Relaxed structures: amorphous B69Mg21Si10 oxide

A learned potential made each cell by melting and quenching, and DFT then relaxed it at 0 K.

A cell of the glass, with its volume free (B28Mg9O59Si4), relaxed in r2SCAN+rVV10:
100
Lattice="10.5122 0 0 0 10.5122 0 0 0 10.5122" pbc="T T T"
O 4.658 9.576 0.207
Si 0.091 5.693 0.261
O 8.053 1.463 0.395
Mg 3.023 5.723 0.595
Si 9.616 1.659 0.766
O 1.206 4.567 0.809
O 5.728 3.1 0.853
B 4.777 2.169 1.083
O 6.665 5.225 1.081
O 5.963 7.497 1.06
B 5.52 4.428 1.204
O 3.188 7.716 1.328
Mg 2.638 0.902 1.367
O 9.946 3.102 1.397
B 0.833 3.342 1.403
O 9.752 6.255 1.43
Si 4.672 8.394 1.364
O 0.532 8.819 1.383
B 6.641 6.458 1.629
O 4.358 4.884 1.665
O 9.981 0.434 1.758
O 1.697 2.463 1.823
B 10.082 9.593 1.878
O 4.406 1.585 2.232
Mg 1.967 8.388 2.707
O 9.156 9.003 2.782
O 4.771 9.088 2.839
O 7.251 6.679 2.881
Mg 9.464 6.975 3.116
O 6.975 9.877 3.071
O 2.218 10.316 3.05
B 8.204 9.685 3.539
B 5.666 9.834 3.584
O 7.46 4.51 3.809
O 0.88 7.201 3.776
B 6.942 5.765 3.905
B 1.611 0.53 3.984
Mg 4.404 1.713 4.142
O 0.369 0.195 4.485
B 7.361 3.328 4.476
O 2.25 1.624 4.589
O 5.289 0.002 4.686
O 6.149 2.723 4.727
O 6.019 6.1 4.85
O 8.619 10.015 4.846
O 8.509 2.709 4.902
B 1.39 6.781 4.94
O 0.32 2.922 4.98
O 9.011 6.7 5.003
O 2.749 7.04 5.151
B 9.965 10.119 5.234
B 9.606 3.437 5.324
B 1.522 2.518 5.41
B 5.833 7.281 5.522
O 6.681 8.314 5.496
B 9.707 5.939 5.95
O 4.294 2.495 6.018
O 9.404 4.549 6.049
O 0.692 6.168 5.958
B 5.745 2.731 6.145
B 3.447 7.013 6.321
Mg 8.481 8.122 6.271
O 4.743 7.383 6.372
O 10.222 9.427 6.393
Mg 6.365 10.093 6.367
O 2.061 2.889 6.606
O 6.025 3.978 6.767
O 6.344 1.573 6.908
B 3.348 2.597 6.991
O 9.377 6.592 7.351
O 2.848 6.721 7.531
B 0.405 9.641 7.622
B 6.841 4.16 7.827
O 7.658 9.133 7.773
O 0.694 0.406 8.002
Mg 0.871 6.671 7.956
B 6.827 1.846 8.18
O 7.201 5.408 8.22
O 3.641 2.466 8.315
O 0.641 8.575 8.373
O 7.301 3.066 8.532
O 4.139 0.169 8.654
Si 8.549 6.116 8.708
B 3.6 7.046 8.738
O 3.484 8.452 8.95
O 6.761 0.804 9.04
B 7.955 8.802 9.053
B 3.969 1.448 9.155
B 0.858 0.672 9.386
O 9.63 5.213 9.512
O 4.068 6.148 9.525
O 8.216 7.504 9.462
B 4.12 9.558 9.461
O 10.441 1.547 9.874
B 7.642 0.502 10.047
O 1.225 6.606 9.988
O 8.107 9.729 10.092
O 1.787 0.07 10.169
Mg 1.496 8.57 10.197
O 4.014 1.69 10.494

A cell of the glass, with its volume free (B28Mg8O58Si4), relaxed in r2SCAN+rVV10:
98
Lattice="10.3028 0 0 0 10.3028 0 0 0 10.3028" pbc="T T T"
B 3.371 7.694 0.092
Mg 3.15 2.332 0.248
B 8.761 4.405 0.155
O 8.222 0.732 0.344
O 2.218 8.425 0.271
O 3.372 4.409 0.408
B 8.664 1.978 0.493
B 7.671 8.28 0.46
O 10.089 4.362 0.737
O 6.855 7.224 0.653
O 0.669 10.064 0.829
O 3.726 6.682 0.971
B 1.181 8.784 1.083
B 3.085 5.509 1.202
O 8.781 8.469 1.195
O 4.455 1.209 1.319
O 6.275 2.873 1.264
O 7.826 4.748 1.273
O 9.564 2.179 1.588
B 0.012 3.371 1.607
B 6.71 4.094 1.667
B 3.911 0.157 2.044
B 5.347 2.104 2.134
O 0.639 8.117 2.115
O 4.522 9.28 2.168
O 2.222 5.481 2.25
Mg 7.296 6.541 2.399
B 9.499 8.351 2.417
O 2.633 0.414 2.568
Mg 0.103 0.59 2.586
O 0.933 3.499 2.605
O 6.019 4.838 2.64
O 4.445 3.039 2.826
B 1.231 4.839 2.89
O 6.085 1.275 3.062
O 9.093 7.004 3.131
B 5.081 8.394 3.069
O 6.415 8.252 3.17
B 4.925 4.21 3.291
O 9.285 9.481 3.303
B 2.51 0.704 3.914
O 0.496 5.462 3.856
O 4.24 7.626 3.867
B 10.049 6.59 4.037
Mg 7.503 9.566 4.101
O 1.234 1.223 4.216
O 4.245 4.975 4.187
B 6.352 1.646 4.358
O 6.276 2.977 4.738
O 3.486 0.459 4.759
Si 4.668 6.394 4.819
O 6.776 0.693 5.229
B 1.079 2.194 5.236
O 6.253 6.385 5.183
O 10.239 7.303 5.202
O 10.114 2.417 5.649
O 2.093 3.032 5.581
O 8.291 3.833 5.553
O 8.064 8.291 5.669
B 9.481 8.32 5.737
B 7.062 3.288 5.876
B 3.456 0.548 6.246
B 9.471 3.525 6.17
O 3.781 6.566 6.203
B 3.245 3.046 6.334
Si 7.091 7.13 6.385
O 10.058 9.322 6.436
O 3.944 1.93 6.601
O 2.046 0.396 6.685
O 3.688 4.263 6.794
O 4.394 9.988 6.815
B 3.209 5.506 6.92
Mg 5.847 1.027 7.032
O 8.154 6.115 7.002
O 6.676 2.962 7.1
O 9.969 4.255 7.217
Si 1.07 9.635 7.346
O 6.052 7.614 7.477
O 1.922 8.191 7.503
Mg 4.139 8.266 7.458
O 2.221 5.832 7.798
B 1.402 6.941 7.795
Si 9.313 5.56 7.958
O 0.1 6.774 8.104
O 6.693 0.95 8.813
O 0.536 10.089 8.788
Mg 6.488 2.964 9.043
O 4.497 2.921 9.328
O 4.153 7.9 9.338
O 8.64 5.304 9.378
Mg 5.872 6.922 9.356
O 5.5 5.024 9.492
B 7.373 0.18 9.66
O 7.303 9.113 9.698
B 4.489 4.199 9.759
B 0.955 0.458 9.919
O 1.508 1.648 9.994
O 8.367 3.032 9.982

A cell of the glass, with its volume free (B28Mg9O59Si4), relaxed in r2SCAN+rVV10:
100
Lattice="10.355 0 0 0 10.355 0 0 0 10.355" pbc="T T T"
Mg 7.031 7.49 0.017
O 6.187 0.506 0.189
O 4.691 6.014 0.245
O 7.563 5.52 0.348
Si 7.707 0.462 0.713
O 8.907 3.878 0.829
O 0.107 1.094 0.969
B 7.654 4.387 1.153
O 7.925 9.351 1.399
O 7.865 1.69 1.762
O 6.608 7.49 1.925
O 6.78 3.813 2.012
Mg 4.775 6.781 2.043
Mg 9.914 2.435 2.243
B 7.176 8.614 2.305
B 6.943 2.505 2.472
O 0.353 4.856 2.572
O 3.868 8.408 2.669
B 1.553 4.179 2.78
O 2.725 4.903 2.835
O 1.426 2.859 2.937
B 3.713 9.644 2.883
O 3.613 0.508 3.141
B 10.17 5.903 3.247
O 6.363 2.026 3.548
B 3.818 4.543 3.607
O 4.796 5.543 3.599
O 8.82 5.852 3.558
O 7.033 9.135 3.59
O 0.628 6.884 3.71
O 9.665 1.098 3.93
O 10.186 9.11 3.977
Mg 2.614 1.894 4.134
B 0.161 0.074 4.231
O 8.803 3.279 4.241
O 3.933 3.415 4.313
B 0.71 8.092 4.305
O 6.188 7.107 4.606
Mg 6.954 0.525 4.665
Si 8.343 4.774 4.697
B 6.667 8.317 4.677
O 1.386 0.32 4.817
B 5.639 5.79 4.806
O 6.713 4.768 4.884
B 9.234 2.068 5.052
Mg 5.679 2.983 5.165
O 1.722 8.3 5.208
O 5.46 1.106 5.812
O 8.205 1.445 5.805
O 0.066 2.468 5.806
O 6.821 9.079 5.802
B 1.937 9.667 5.753
O 3.416 9.733 5.792
O 4.729 5.765 5.955
O 9.125 5.205 6.052
Mg 3.637 7.6 6.102
O 3.047 1.919 6.41
Si 4.123 0.66 6.522
B 9.546 6.309 6.775
B 0.107 2.73 7.111
O 0.53 6.361 7.099
O 8.642 7.292 7.06
B 6.353 8.716 7.089
O 1.472 9.885 7.092
O 5.665 3.799 7.174
B 4.679 4.97 7.174
O 5.154 8.226 7.267
O 3.38 4.408 7.399
Si 2.721 2.987 7.646
O 9.532 9.491 7.61
Mg 8.171 0.719 7.683
O 1.153 3.273 7.749
O 2.664 7.264 7.763
O 9.39 2.362 7.942
B 1.358 7.059 7.972
B 8.632 8.4 7.995
B 0.457 9.921 7.97
O 4.374 0.419 8.099
O 7.285 9.055 8.066
O 5.039 5.81 8.335
B 6.096 3.44 8.424
O 7.215 2.603 8.501
B 8.471 3.224 8.475
O 8.745 4.485 8.827
Mg 4.218 7.546 8.938
O 3.136 2.212 9.033
O 0.789 7.603 9.12
O 0.662 0.221 9.155
B 3.731 0.996 9.188
O 8.797 7.821 9.381
O 5.554 3.905 9.592
B 5.06 5.21 9.596
B 9.97 7.106 9.627
O 8.719 0.559 9.793
B 10.149 0.644 10.147
O 5.309 8.66 10.146
B 8.924 4.987 10.167
O 3.89 0.277 10.332
O 9.964 5.934 10.284
B 5.136 9.981 10.333

A cell of the glass, with its volume free (B28Mg8O58Si4), relaxed in r2SCAN+rVV10:
98
Lattice="10.5845 0 0 0 10.5845 0 0 0 10.5845" pbc="T T T"
Si 7.238 7.927 0
O 6.142 4.298 0.236
B 8.678 10.214 0.339
O 2.595 4.287 0.461
O 5.275 1.841 0.688
O 0.499 2.778 0.688
B 8.891 5.76 0.66
O 8.206 9.026 0.749
O 10.143 6.286 0.856
Mg 3.715 6.434 0.963
O 9.619 0.38 1.095
O 8.53 4.498 1.066
O 5.958 7.628 1.051
O 0.565 9.169 1.21
B 7.085 4.105 1.331
Mg 9.185 2.568 1.394
O 1.702 7.1 1.37
B 0.322 10.504 1.394
B 0.728 6.069 1.498
O 1.308 0.777 1.741
O 7.288 2.692 1.664
B 1.006 2.165 1.936
B 2.419 4.419 1.946
B 1.427 8.372 1.866
B 6.058 1.821 1.958
O 6.59 0.438 2.123
O 1.078 4.98 2.186
B 5.48 8.237 2.152
O 4.118 8.04 2.319
O 3.531 5.094 2.413
O 2.18 2.913 2.528
O 6.547 4.84 2.496
O 10.433 2.275 2.898
O 5.384 2.291 3.107
O 2.014 8.741 3.051
O 6.205 8.889 3.095
B 6.509 10.28 3.227
B 6.843 5.828 3.357
O 8.025 6.524 3.407
B 3.318 8.508 3.391
Mg 4.809 4.153 3.539
B 2.429 2.65 3.932
O 10.295 10.447 4.042
O 9.134 8.453 4.097
Si 0.135 1.398 4.261
O 5.838 6.085 4.279
B 8.148 7.56 4.324
O 6.586 0.026 4.546
O 1.724 1.595 4.489
O 3.233 3.412 4.63
O 3.806 8.74 4.612
B 9.658 9.501 4.812
Mg 5.949 1.803 4.914
Mg 5.697 9.004 5.318
O 5.657 3.723 5.415
O 7.251 7.658 5.38
O 9.85 2 5.453
B 6.392 6.458 5.611
O 7.776 3.022 5.787
B 6.873 4.108 5.825
B 9.153 3.035 5.956
O 7.204 5.38 6.141
O 9.556 9.587 6.156
Mg 2.867 9.056 6.283
Mg 4.017 3.375 6.42
O 4.683 1.489 6.472
O 9.766 4.103 6.535
O 5.294 6.976 6.472
O 1.266 9.784 6.774
B 4.111 6.356 6.898
O 4.709 9.721 7.002
O 3.746 5.131 7.057
B 10.573 9.94 7.059
B 4.482 0.476 7.332
O 3.234 7.413 7.445
B 9.336 4.715 7.683
O 10.017 5.851 8.079
O 8.971 1.896 8.193
O 10.115 10.403 8.282
Mg 4.99 8.315 8.436
O 8.367 4.16 8.479
O 3.884 0.661 8.576
B 8.041 2.832 8.61
B 9.128 0.623 8.714
B 0.611 5.589 8.697
B 2.774 7.016 8.776
O 1.524 6.562 8.944
B 3.512 1.881 9.088
O 6.872 2.427 9.125
O 4.385 2.958 9.1
O 0.819 4.276 9.076
O 6.662 8.372 9.203
O 2.223 2.086 9.458
O 3.713 7.244 9.708
O 8.333 0.243 9.762
Si 5.675 2.901 10.136
Si 1.571 3.386 10.185
O 7.996 6.515 10.581

A cell of the glass, with its volume free (B28Mg9O59Si4), relaxed in r2SCAN+rVV10:
100
Lattice="10.6827 0 0 0 10.6827 0 0 0 10.6827" pbc="T T T"
O 10.581 7.982 0.029
O 1.701 9.476 0.052
O 7.743 9.414 0.26
O 1.098 1.618 0.547
O 3.778 8.546 0.596
B 2.426 1.522 0.658
Si 9.749 6.818 0.732
B 4.625 7.506 0.846
B 2.486 8.814 0.948
O 8.241 7.197 1.101
B 7.529 8.421 1.066
Si 6.546 3.345 1.175
O 5.469 2.15 1.338
O 9.751 3.898 1.264
O 5.699 4.744 1.362
O 2.918 1.511 1.985
O 4.477 6.725 1.991
O 10.461 6.355 2.117
O 6.524 8.478 2.061
O 2.029 8.46 2.177
O 7.667 3.234 2.296
B 5.095 5.526 2.268
Si 4.452 1.764 2.511
B 9.057 3.556 2.484
O 0.179 10.037 2.526
Mg 0.724 1.255 2.595
B 0.953 8.986 2.85
O 9.754 2.386 3.074
O 5.047 0.443 3.242
B 10.057 5.718 3.263
B 6.525 8.873 3.346
O 9.154 4.725 3.415
O 4.324 2.982 3.552
O 4.987 5.266 3.647
B 4.428 10.027 3.771
O 5.182 8.875 3.922
O 0.537 8.323 4.005
O 7.572 9.191 4.116
Mg 9.551 9.63 4.094
O 3.126 10.041 4.114
B 4.693 4.058 4.285
B 9.507 2.039 4.426
B 1.037 7.039 4.37
Mg 4.103 7.123 4.436
O 1.484 1.056 4.54
O 10.643 6.1 4.46
O 2.273 6.733 4.531
O 9.415 0.733 4.769
B 2.46 0.247 4.987
O 9.724 2.908 5.44
O 4.741 4.002 5.625
Mg 9.624 4.798 5.726
O 9.509 9.004 6.036
Mg 0.217 1.358 6.128
Mg 7.595 9.317 6.097
O 4.643 7.029 6.229
O 2.877 0.164 6.29
O 2.517 3.846 6.418
B 3.827 3.516 6.531
B 10.628 9.052 6.748
O 6.905 7.606 6.76
O 8.548 5.87 6.936
O 0.691 10.208 6.944
B 5.644 6.999 7.047
O 0.245 4.87 7.19
O 0.457 7.88 7.338
O 6.409 1.783 7.399
B 8.015 6.994 7.434
B 2.182 10.194 7.353
O 4.215 2.728 7.569
Si 1.346 3.803 7.59
O 2.61 8.831 7.666
O 7.591 10.384 7.705
B 5.115 1.734 7.819
O 0.763 2.313 7.781
B 1.767 7.821 7.851
B 7.364 0.984 8.001
Mg 10.121 6.277 8.24
O 5.685 6.377 8.303
O 8.606 7.622 8.489
O 2.291 0.299 8.6
O 4.679 0.682 8.573
O 1.9 6.675 8.603
O 8.184 1.558 8.961
O 2.095 4.346 8.972
B 2.639 5.596 9.058
B 3.434 0.772 9.156
Mg 8.5 9.431 9.226
Mg 0.563 1.165 9.358
B 5.01 6.451 9.462
B 8.211 2.728 9.658
O 9.437 3.348 9.676
O 3.826 5.777 9.678
O 10.347 10.107 9.661
O 9.883 5.593 10.285
O 3.368 1.402 10.366
O 7.153 3.261 10.351
B 0.379 9.245 10.399
O 5.502 7.155 10.532
B 9.692 4.26 10.681

A cell of the glass, with its volume free (B28Mg8O58Si4), relaxed in r2SCAN+rVV10:
98
Lattice="10.5671 0 0 0 10.5671 0 0 0 10.5671" pbc="T T T"
B 8.854 8.45 0.062
O 10.468 2.862 0.231
Mg 10.336 0.589 0.377
O 4.569 6.92 0.488
O 9.226 9.573 0.451
B 1.944 8.472 0.579
O 8.532 1.659 0.682
B 9.087 3.004 0.684
O 0.79 7.783 0.845
O 6.59 0.331 0.933
O 2.748 2.047 0.917
B 7.201 1.523 1.047
B 3.33 3.266 0.972
O 6.694 5.03 1.23
O 5.262 9.04 1.28
O 6.548 2.673 1.427
B 7.249 3.862 1.544
B 4.27 8.039 1.461
O 2.946 8.5 1.495
B 5.682 10.238 1.717
O 1.04 0.615 1.821
O 8.655 3.784 1.795
B 1.962 1.543 1.963
Mg 4.95 5.444 2.027
O 3.446 4.019 2.127
Si 0.394 7.408 2.384
O 9.659 6.507 2.549
O 4.504 7.268 2.826
O 5.328 0.258 2.918
O 1.693 6.691 3.065
O 2.194 2.169 3.202
O 0.106 8.812 3.173
O 6.806 7.743 3.347
B 2.707 3.56 3.363
Mg 9.75 4.691 3.477
B 5.562 7.976 3.496
O 1.506 4.345 3.622
O 5.656 4.666 3.916
Mg 8.448 7.18 4.041
B 1.525 5.709 4.145
B 0.784 9.59 4.073
B 5.043 10.319 4.146
B 7.038 4.37 4.219
B 8.443 2.312 4.334
O 9.664 2.864 4.273
O 7.26 3.001 4.26
O 7.991 5.27 4.31
Mg 3.031 7.799 4.273
O 4.944 8.948 4.357
O 8.248 0.93 4.461
O 3.575 3.562 4.503
O 10.527 0.141 4.572
Mg 0.825 2.056 4.597
O 1.958 9.38 4.621
B 9.138 10.499 4.586
B 4.802 3.967 4.794
O 0.207 5.833 4.878
O 8.678 9.224 4.856
O 4.854 0.643 5.163
O 2.41 6.126 5.211
O 5.354 3.768 6.032
O 8.693 7.412 6.198
B 8.974 8.782 6.171
Si 1.002 5.95 6.362
B 5.063 0.589 6.504
O 1.129 1.956 6.534
O 3.514 8.152 6.682
O 1.668 4.585 6.997
B 4.961 3.074 7.127
B 8.92 6.379 7.109
O 1.277 7.433 7.084
O 6.04 7.415 7.07
B 2.218 8.378 7.119
O 9.463 9.58 7.083
Mg 0.329 0.268 7.192
O 5.382 9.995 7.168
O 4.982 1.715 7.265
O 10.076 5.774 7.266
Si 4.887 8.511 7.466
Si 1.344 3.145 7.609
O 1.915 9.629 7.666
O 7.802 5.96 7.878
B 6.588 6.581 7.983
O 4.634 3.804 8.235
O 10.471 3.233 8.376
O 2.504 2.849 8.712
B 1.52 9.857 9.024
B 3.651 3.465 9.119
O 4.636 8.258 9.062
O 0.63 0.275 9.18
O 5.989 6.324 9.23
B 9.971 3.373 9.587
B 5.033 7.187 9.804
O 8.695 3.82 9.937
O 2.106 9.064 9.936
Mg 7.717 5.582 10.138
O 8.444 7.331 10.229
O 3.87 3.842 10.42
